Relaxed point defects in SiN (Pbca)

Each is one defect in a periodic cell, named by the atoms that it adds and removes. Nearby atoms may have rearranged, and its site needn't be the most stable one. Unless it was free, the lattice is the bulk crystal's, which may come from another functional.

Si in place of one N atom (N31Si33, charge +4, atomic moments summing to 0.5 μB), loosely relaxed in r2SCAN:
64
Lattice="0 0 -9.7177 7.3154 5.3149 -4.8588 7.3154 -5.3149 -4.8588" pbc="T T T"
N 13.549 -0.547 -17.433
Si 12.042 0.474 -16.848
N 12.37 0.69 -15.154
Si 9.92 -2.219 -14.772
Si 9.887 3.021 -14.766
Si 8.425 0.398 -14.745
Si 13.304 -0.501 -14.385
N 8.747 -3.325 -14.079
N 9.555 -0.713 -13.985
N 8.733 1.95 -14.012
N 5.807 -0.591 -12.755
N 5.068 -3.315 -12.727
N 13.219 -0.687 -12.708
N 5.042 2.086 -12.722
Si 8.253 -2.812 -12.512
Si 9.891 -0.473 -12.298
Si 8.444 2.131 -12.323
Si 6.066 -2.097 -12
Si 4.71 0.52 -11.999
Si 7.699 -4.993 -11.868
Si 12.082 0.433 -11.939
Si 6.273 3.005 -11.943
N 9.5 -2.048 -11.594
N 8.743 0.611 -11.568
N 9.587 3.248 -11.588
N 5.871 -1.966 -10.302
N 5.06 0.702 -10.313
N 12.438 0.682 -10.251
N 5.885 3.312 -10.285
Si 9.848 -2.262 -9.905
Si 1.176 0.426 -9.923
Si 8.39 0.389 -9.876
Si 9.874 3.002 -9.877
Si 6.185 -0.413 -9.565
Si 13.627 -0.397 -9.601
Si 4.745 -3.065 -9.527
Si 4.737 2.206 -9.533
N 2.313 -0.707 -9.214
N 9.532 -0.726 -9.162
N 8.723 -3.376 -9.143
N 8.724 1.935 -9.147
N 5.81 -0.682 -7.877
N 5.093 -3.357 -7.848
N 5.07 2 -7.846
Si 2.634 -0.572 -7.522
Si 9.865 -0.472 -7.491
Si 8.443 2.196 -7.451
Si 8.415 -3.071 -7.431
Si 6.206 -2.212 -7.121
Si 4.774 0.476 -7.101
Si 6.252 3.058 -7.097
N 9.593 -1.996 -6.734
N 8.791 0.654 -6.714
N 9.589 3.307 -6.73
N 5.884 -1.95 -5.433
N 5.067 0.722 -5.431
N 5.92 3.373 -5.401
Si 1.109 0.365 -4.807
Si 4.772 -3.069 -4.71
Si 6.205 -0.395 -4.718
Si 4.748 2.272 -4.711
N 2.22 -0.761 -4.254
Si 2.581 -0.448 -2.562
N 1.41 0.661 -1.895

Si in place of one N atom (N31Si33, charge -2, atomic moments summing to 0.3 μB), loosely relaxed in r2SCAN:
64
Lattice="0 0 -9.7177 7.3154 5.3149 -4.8588 7.3154 -5.3149 -4.8588" pbc="T T T"
N 12.847 -0.754 -17.706
Si 11.998 0.478 -16.856
N 12.417 0.679 -15.173
Si 9.922 3.039 -14.751
Si 9.951 -2.179 -14.745
Si 8.412 0.442 -14.697
Si 13.55 -0.399 -14.364
N 8.819 -3.269 -14.05
N 9.592 -0.649 -13.988
N 8.763 1.98 -13.976
N 5.788 -0.642 -12.762
N 5.099 -3.311 -12.725
N 13.094 -0.725 -12.718
N 5.138 1.992 -12.727
Si 8.345 -2.939 -12.382
Si 9.91 -0.417 -12.284
Si 8.406 2.23 -12.272
Si 6.219 -2.147 -12.042
Si 4.742 0.489 -11.987
Si 12.07 0.456 -11.987
Si 6.306 3.184 -12.018
N 9.593 -1.984 -11.554
N 8.741 0.64 -11.57
N 9.705 3.201 -11.573
N 5.907 -1.948 -10.33
N 5.114 0.718 -10.307
N 12.461 0.734 -10.327
N 5.963 3.381 -10.298
Si 9.892 -2.234 -9.857
Si 8.417 0.419 -9.889
Si 9.915 3.061 -9.855
Si 1.147 0.415 -9.742
Si 4.798 -3.09 -9.588
Si 6.226 -0.408 -9.578
Si 4.82 2.272 -9.586
Si 13.531 -0.437 -9.547
N 2.441 -0.699 -9.242
N 8.821 -3.357 -9.06
N 9.533 -0.685 -9.127
N 8.764 1.95 -9.13
N 5.157 -3.342 -7.905
N 5.926 -0.682 -7.884
N 5.107 1.952 -7.899
Si 2.648 -0.528 -7.494
Si 8.461 -3.092 -7.381
Si 9.838 -0.378 -7.439
Si 8.395 2.234 -7.45
Si 6.256 -2.223 -7.133
Si 4.777 0.424 -7.143
Si 6.191 3.085 -7.137
Si 0.638 0.256 -6.997
N 9.601 -1.94 -6.707
N 8.652 0.677 -6.694
N 9.561 3.295 -6.708
N 5.889 -1.931 -5.454
N 5.091 0.725 -5.459
N 5.884 3.343 -5.466
Si 1.067 0.391 -4.84
Si 4.784 -3.064 -4.697
Si 6.196 -0.383 -4.698
Si 4.766 2.273 -4.678
N 2.257 -0.734 -4.208
Si 2.556 -0.436 -2.516
N 1.408 0.667 -1.78

N in place of one Si atom (N33Si31, charge +1), loosely relaxed in r2SCAN:
64
Lattice="0 0 -9.7177 7.3154 5.3149 -4.8588 7.3154 -5.3149 -4.8588" pbc="T T T"
N 13.237 -0.679 -17.611
Si 12.101 0.415 -16.876
N 12.537 0.727 -15.198
Si 9.865 -2.28 -14.709
Si 8.436 0.406 -14.73
Si 9.873 3.091 -14.743
Si 13.542 -0.415 -14.431
N 9.56 -0.719 -13.996
N 8.77 1.951 -14.001
N 8.788 -3.415 -13.866
N 5.87 -0.683 -12.757
N 13.327 -0.629 -12.752
N 5.104 1.995 -12.752
N 5.074 -3.341 -12.743
Si 9.902 -0.46 -12.31
Si 8.451 2.208 -12.31
Si 8.385 -3.099 -12.192
Si 6.194 -2.22 -11.996
Si 4.745 0.449 -12.028
Si 12.093 0.438 -12.011
Si 6.264 3.086 -12.03
N 9.559 -1.991 -11.552
N 8.792 0.666 -11.559
N 9.557 3.331 -11.558
N 5.878 -1.932 -10.314
N 5.087 0.718 -10.339
N 12.363 0.72 -10.311
N 5.98 3.371 -10.315
Si 9.886 -2.312 -9.89
Si 8.432 0.4 -9.871
Si 9.821 3.144 -9.871
Si 1.082 0.411 -9.831
Si 4.771 -3.055 -9.584
Si 6.211 -0.391 -9.585
Si 13.511 -0.394 -9.585
Si 4.785 2.256 -9.588
N 8.708 -3.518 -9.219
N 9.477 -0.804 -9.095
N 2.193 -0.706 -9.08
N 8.782 1.947 -9.125
N 5.062 -3.33 -7.895
N 5.865 -0.662 -7.897
N 5.104 2.009 -7.899
Si 8.357 -3.13 -7.47
Si 9.866 -0.485 -7.421
Si 2.549 -0.423 -7.376
Si 8.445 2.215 -7.439
Si 6.19 -2.208 -7.167
Si 4.753 0.463 -7.153
Si 6.258 3.09 -7.15
N 9.5 -2.032 -6.692
N 8.774 0.674 -6.698
N 9.551 3.383 -6.732
N 1.419 0.67 -6.458
N 5.901 -1.962 -5.469
N 5.104 0.704 -5.466
N 5.864 3.383 -5.482
N 1.145 0.478 -4.995
Si 4.743 -3.034 -4.707
Si 6.226 -0.416 -4.725
Si 4.775 2.24 -4.723
N 2.079 -0.559 -4.338
Si 2.498 -0.359 -2.606
N 1.38 0.692 -1.804

N in place of one Si atom (N33Si31, charge +3), loosely relaxed in r2SCAN:
64
Lattice="0 0 -9.7177 7.3154 5.3149 -4.8588 7.3154 -5.3149 -4.8588" pbc="T T T"
N 13.216 -0.68 -17.597
Si 12.052 0.424 -16.918
N 12.401 0.713 -15.205
Si 9.855 3.099 -14.756
Si 9.833 -2.274 -14.701
Si 8.427 0.43 -14.743
Si 13.022 -0.585 -14.394
N 9.563 -0.695 -14.011
N 8.746 1.975 -14.008
N 8.749 -3.396 -13.858
N 5.114 1.961 -12.759
N 5.091 -3.337 -12.738
N 5.901 -0.717 -12.748
N 13.166 -0.67 -12.743
Si 9.864 -0.394 -12.325
Si 8.41 2.229 -12.32
Si 8.435 -3.053 -12.188
Si 6.207 -2.247 -11.968
Si 4.778 0.417 -12.044
Si 12.022 0.474 -11.966
Si 6.217 3.084 -12.022
N 9.602 -1.941 -11.566
N 8.725 0.688 -11.573
N 9.565 3.32 -11.58
N 5.927 -1.99 -10.282
N 5.024 0.619 -10.337
N 12.351 0.705 -10.285
N 5.807 3.279 -10.327
Si 9.99 -2.15 -9.912
Si 8.392 0.451 -9.883
Si 9.848 3.115 -9.905
Si 1.062 0.426 -9.82
Si 4.744 -3.042 -9.566
Si 6.214 -0.422 -9.583
Si 13.511 -0.409 -9.574
Si 4.677 2.128 -9.575
N 8.955 -3.495 -9.219
N 2.193 -0.689 -9.095
N 9.469 -0.724 -9.107
N 8.743 2.013 -9.149
N 5.055 -3.332 -7.884
N 5.91 -0.681 -7.891
N 5.078 1.954 -7.893
Si 8.42 -3.12 -7.457
Si 8.414 2.24 -7.455
Si 2.641 -0.489 -7.434
Si 9.842 -0.442 -7.426
Si 6.216 -2.235 -7.183
Si 6.216 3.065 -7.155
Si 4.808 0.42 -7.137
N 9.511 -1.998 -6.691
N 8.745 0.704 -6.712
N 9.535 3.391 -6.75
N 1.638 0.704 -6.387
N 5.945 -1.989 -5.478
N 5.898 3.362 -5.474
N 5.086 0.669 -5.445
N 1.735 0.634 -5.032
Si 4.784 -3.036 -4.701
Si 6.248 -0.444 -4.719
Si 4.822 2.226 -4.72
N 2.07 -0.504 -4.344
Si 2.519 -0.354 -2.559
N 1.393 0.702 -1.794

N in place of one Si atom (N33Si31, charge -1), loosely relaxed in r2SCAN:
64
Lattice="0 0 -9.7177 7.3154 5.3149 -4.8588 7.3154 -5.3149 -4.8588" pbc="T T T"
N 13.204 -0.678 -17.619
Si 12.061 0.42 -16.871
N 12.396 0.715 -15.183
Si 9.874 -2.276 -14.741
Si 8.415 0.39 -14.702
Si 9.842 3.089 -14.627
Si 13.699 -0.246 -14.498
N 9.546 -0.734 -13.985
N 8.769 -3.389 -13.941
N 8.744 1.921 -13.936
N 5.062 -3.349 -12.763
N 13.384 -0.599 -12.8
N 5.867 -0.647 -12.748
N 5.086 2.014 -12.744
Si 8.311 -3.056 -12.291
Si 9.906 -0.482 -12.295
Si 8.431 2.193 -12.25
Si 6.148 -2.193 -12.018
Si 12.142 0.409 -12.041
Si 4.739 0.467 -11.985
Si 6.252 3.101 -12.012
N 9.525 -2.026 -11.569
N 8.791 0.639 -11.527
N 9.513 3.319 -11.492
N 12.446 0.683 -10.35
N 5.811 -1.915 -10.331
N 5.164 0.794 -10.321
N 6.022 3.46 -10.312
N 7.877 -4.539 -10.078
Si 9.795 -2.373 -9.891
Si 1.111 0.392 -9.844
Si 8.437 0.368 -9.839
Si 9.918 3.058 -9.81
Si 4.722 -3.058 -9.573
Si 6.198 -0.392 -9.571
Si 13.544 -0.417 -9.585
Si 4.84 2.338 -9.588
N 8.569 -3.495 -9.25
N 9.493 -0.827 -9.108
N 8.815 1.884 -9.073
N 2.167 -0.698 -8.984
N 5.07 -3.338 -7.894
N 5.807 -0.662 -7.891
N 5.103 2.042 -7.895
Si 8.355 -3.198 -7.493
Si 9.848 -0.499 -7.434
Si 8.468 2.21 -7.4
Si 6.186 -2.212 -7.152
Si 2.415 -0.39 -7.233
Si 6.286 3.121 -7.173
Si 4.708 0.492 -7.133
N 9.497 -2.057 -6.723
N 8.745 0.64 -6.674
N 1.124 0.729 -6.555
N 9.526 3.335 -6.584
N 5.886 -1.96 -5.458
N 5.138 0.732 -5.473
N 5.865 3.376 -5.493
Si 4.742 -3.103 -4.752
Si 6.204 -0.415 -4.717
Si 4.749 2.246 -4.722
N 2.521 -0.806 -4.187
Si 2.596 -0.475 -2.579
N 1.433 0.636 -1.817

N in place of one Si atom (N33Si31, charge -3), loosely relaxed in r2SCAN:
64
Lattice="0 0 -9.7177 7.3154 5.3149 -4.8588 7.3154 -5.3149 -4.8588" pbc="T T T"
N 13.05 -0.684 -17.705
Si 12.047 0.455 -16.863
N 12.408 0.735 -15.172
Si 9.827 -2.255 -14.681
Si 8.427 0.428 -14.693
Si 9.884 3.093 -14.695
Si 13.62 -0.412 -14.598
N 8.762 1.965 -13.95
N 8.729 -3.367 -13.889
N 9.551 -0.698 -13.941
N 13.363 -0.615 -12.832
N 5.059 -3.317 -12.747
N 5.933 -0.659 -12.712
N 5.26 2.022 -12.72
Si 8.31 -3.18 -12.181
Si 9.901 -0.508 -12.248
Si 8.496 2.23 -12.244
Si 6.18 -2.212 -11.978
Si 12.166 0.416 -12.049
Si 4.814 0.506 -11.986
Si 6.396 3.293 -11.892
N 9.703 3.28 -11.566
N 9.527 -2.058 -11.506
N 8.802 0.656 -11.524
N 7.523 4.888 -10.918
N 12.511 0.728 -10.375
N 5.836 -1.924 -10.301
N 5.122 0.714 -10.277
N 5.76 3.353 -10.286
Si 9.842 -2.273 -9.777
Si 1.148 0.413 -9.83
Si 8.471 0.432 -9.826
Si 9.937 3.124 -9.836
Si 4.75 -3.066 -9.561
Si 13.556 -0.409 -9.597
Si 4.714 2.232 -9.559
Si 6.223 -0.406 -9.541
N 8.669 -3.213 -9.088
N 2.292 -0.687 -9.082
N 9.648 -0.623 -9.107
N 8.759 1.997 -9.12
N 5.082 -3.321 -7.884
N 5.851 -0.66 -7.854
N 5.077 2.019 -7.869
Si 8.421 -3.092 -7.462
Si 9.876 -0.408 -7.396
Si 8.45 2.278 -7.433
Si 2.498 -0.437 -7.349
Si 6.264 3.128 -7.197
Si 6.225 -2.223 -7.116
Si 4.737 0.486 -7.09
N 1.063 0.451 -6.795
N 8.741 0.72 -6.672
N 9.494 -1.928 -6.632
N 9.535 3.381 -6.64
N 5.908 3.391 -5.517
N 5.873 -1.93 -5.431
N 5.159 0.755 -5.436
Si 4.743 -3.087 -4.738
Si 6.222 -0.399 -4.688
Si 4.809 2.295 -4.657
N 2.578 -0.737 -4.221
Si 2.63 -0.393 -2.613
N 1.503 0.716 -1.787

N in place of one Si atom (N33Si31, charge -5), loosely relaxed in r2SCAN:
64
Lattice="0 0 -9.7177 7.3154 5.3149 -4.8588 7.3154 -5.3149 -4.8588" pbc="T T T"
N 13.208 -0.711 -17.621
Si 12.2 0.432 -16.8
N 12.689 0.677 -15.141
Si 8.402 0.456 -14.756
Si 9.835 3.138 -14.84
Si 9.871 -2.17 -14.741
Si 13.684 -0.57 -14.239
N 8.713 -3.236 -14.047
N 9.584 -0.608 -13.99
N 8.733 2.003 -14.006
N 5.123 -3.347 -12.73
N 12.839 -0.79 -12.723
N 5.909 -0.637 -12.71
N 5.088 1.969 -12.741
Si 8.417 -3.104 -12.301
Si 9.828 -0.377 -12.275
Si 8.393 2.26 -12.311
Si 6.249 -2.183 -12.015
Si 4.557 0.387 -11.988
Si 11.995 0.468 -11.957
Si 6.196 3.065 -11.989
N 9.542 -1.928 -11.56
N 8.655 0.699 -11.574
N 9.531 3.328 -11.597
N 5.892 -1.934 -10.316
N 5.141 0.717 -10.292
N 12.508 0.687 -10.318
N 5.839 3.338 -10.317
Si 8.447 0.441 -9.858
Si 1.175 0.475 -9.883
Si 9.92 3.095 -9.9
Si 9.857 -2.216 -9.846
Si 4.829 -3.115 -9.602
Si 6.226 -0.402 -9.562
Si 13.611 -0.429 -9.576
Si 4.733 2.224 -9.573
N 2.316 -0.662 -9.159
N 9.701 -0.563 -9.163
N 8.729 1.979 -9.156
N 8.763 -3.16 -9.081
N 7.906 4.595 -8.881
N 5.092 -3.334 -7.886
N 5.866 -0.679 -7.878
N 4.975 1.936 -7.874
Si 8.447 -3.006 -7.48
Si 8.285 2.295 -7.511
Si 2.451 -0.385 -7.393
Si 9.925 -0.341 -7.439
Si 6.238 -2.215 -7.128
Si 4.694 0.395 -7.117
Si 6.098 3.059 -7.139
N 1.29 0.674 -6.905
N 9.552 -1.857 -6.681
N 8.741 0.74 -6.73
N 9.278 3.443 -6.721
N 5.184 0.751 -5.49
N 5.845 -1.951 -5.449
N 5.915 3.346 -5.432
Si 4.715 -3.107 -4.717
Si 6.178 -0.421 -4.682
Si 4.759 2.246 -4.696
N 3.154 -0.898 -4.218
Si 2.001 -0.439 -3.038
N 1.395 0.791 -1.841

N in place of one Si atom (N33Si31, charge +2, atomic moments summing to 0.7 μB), loosely relaxed in r2SCAN:
64
Lattice="0 0 -9.7177 7.3154 5.3149 -4.8588 7.3154 -5.3149 -4.8588" pbc="T T T"
N 13.218 -0.682 -17.599
Si 12.058 0.423 -16.914
N 12.412 0.715 -15.202
Si 9.861 3.109 -14.751
Si 9.835 -2.275 -14.705
Si 8.433 0.427 -14.738
Si 13.086 -0.566 -14.397
N 9.57 -0.698 -14.008
N 8.758 1.974 -14.003
N 8.754 -3.395 -13.865
N 5.895 -0.709 -12.75
N 5.107 1.964 -12.76
N 5.088 -3.338 -12.739
N 13.184 -0.671 -12.741
Si 9.871 -0.412 -12.318
Si 8.425 2.231 -12.313
Si 8.426 -3.073 -12.184
Si 6.215 -2.241 -11.98
Si 4.764 0.418 -12.04
Si 12.028 0.468 -11.969
Si 6.223 3.078 -12.029
N 9.589 -1.95 -11.56
N 8.742 0.686 -11.571
N 9.56 3.334 -11.572
N 5.919 -1.982 -10.291
N 5.045 0.636 -10.335
N 12.355 0.707 -10.288
N 5.827 3.29 -10.329
Si 9.978 -2.202 -9.904
Si 8.415 0.437 -9.879
Si 9.842 3.144 -9.891
Si 1.071 0.428 -9.829
Si 4.748 -3.038 -9.566
Si 6.222 -0.421 -9.583
Si 13.515 -0.406 -9.576
Si 4.69 2.142 -9.574
N 8.922 -3.478 -9.202
N 2.194 -0.685 -9.088
N 9.492 -0.739 -9.109
N 8.761 1.996 -9.144
N 5.058 -3.334 -7.885
N 5.906 -0.682 -7.893
N 5.083 1.959 -7.892
Si 8.41 -3.122 -7.481
Si 8.429 2.237 -7.454
Si 2.613 -0.451 -7.408
Si 9.85 -0.452 -7.427
Si 6.218 -2.232 -7.176
Si 6.228 3.06 -7.151
Si 4.79 0.417 -7.139
N 9.507 -2.002 -6.692
N 8.757 0.699 -6.708
N 9.542 3.392 -6.743
N 1.584 0.712 -6.43
N 5.934 -1.983 -5.474
N 5.107 0.679 -5.454
N 5.906 3.363 -5.473
N 1.527 0.6 -5.017
Si 4.767 -3.033 -4.702
Si 6.247 -0.437 -4.72
Si 4.809 2.23 -4.727
N 2.12 -0.525 -4.341
Si 2.521 -0.352 -2.585
N 1.392 0.7 -1.806

N in place of one Si atom (N33Si31, charge -2, atomic moments summing to 0.6 μB), loosely relaxed in r2SCAN:
64
Lattice="0 0 -9.7177 7.3154 5.3149 -4.8588 7.3154 -5.3149 -4.8588" pbc="T T T"
N 13.151 -0.7 -17.63
Si 12.057 0.431 -16.86
N 12.418 0.729 -15.179
Si 9.827 -2.25 -14.669
Si 8.412 0.424 -14.692
Si 9.857 3.084 -14.69
Si 13.607 -0.398 -14.58
N 8.735 -3.373 -13.862
N 9.542 -0.691 -13.938
N 8.726 1.967 -13.946
N 5.064 -3.344 -12.753
N 13.363 -0.63 -12.836
N 5.893 -0.669 -12.721
N 5.139 1.973 -12.743
Si 8.32 -3.101 -12.166
Si 9.9 -0.478 -12.25
Si 8.464 2.225 -12.242
Si 6.156 -2.217 -11.979
Si 4.748 0.447 -11.98
Si 12.163 0.411 -12.04
Si 6.247 3.103 -11.973
N 9.651 3.292 -11.561
N 9.535 -2.019 -11.5
N 8.785 0.664 -11.519
N 12.493 0.705 -10.355
N 5.806 -1.922 -10.309
N 5.114 0.723 -10.291
N 5.799 3.364 -10.321
Si 9.825 -2.251 -9.774
Si 1.137 0.421 -9.83
Si 8.461 0.431 -9.822
Si 9.903 3.123 -9.829
Si 4.737 -3.071 -9.558
Si 13.557 -0.421 -9.576
Si 4.723 2.249 -9.566
Si 6.213 -0.41 -9.548
N 8.646 -3.178 -9.087
N 2.26 -0.69 -9.075
N 9.654 -0.608 -9.103
N 8.729 1.998 -9.117
N 5.077 -3.332 -7.882
N 5.838 -0.667 -7.862
N 5.08 2.018 -7.878
Si 8.41 -3.08 -7.459
Si 2.509 -0.44 -7.36
Si 9.871 -0.418 -7.39
Si 8.437 2.264 -7.424
Si 6.26 3.117 -7.18
Si 6.213 -2.225 -7.117
Si 4.736 0.481 -7.112
N 1.131 0.535 -6.683
N 8.744 0.713 -6.666
N 9.489 -1.933 -6.62
N 9.513 3.375 -6.635
N 0.398 -0.252 -5.854
N 5.13 0.737 -5.452
N 5.885 3.38 -5.498
N 5.855 -1.941 -5.433
Si 4.728 -3.096 -4.738
Si 6.2 -0.411 -4.695
Si 4.752 2.269 -4.701
N 2.476 -0.725 -4.224
Si 2.572 -0.407 -2.605
N 1.476 0.721 -1.784
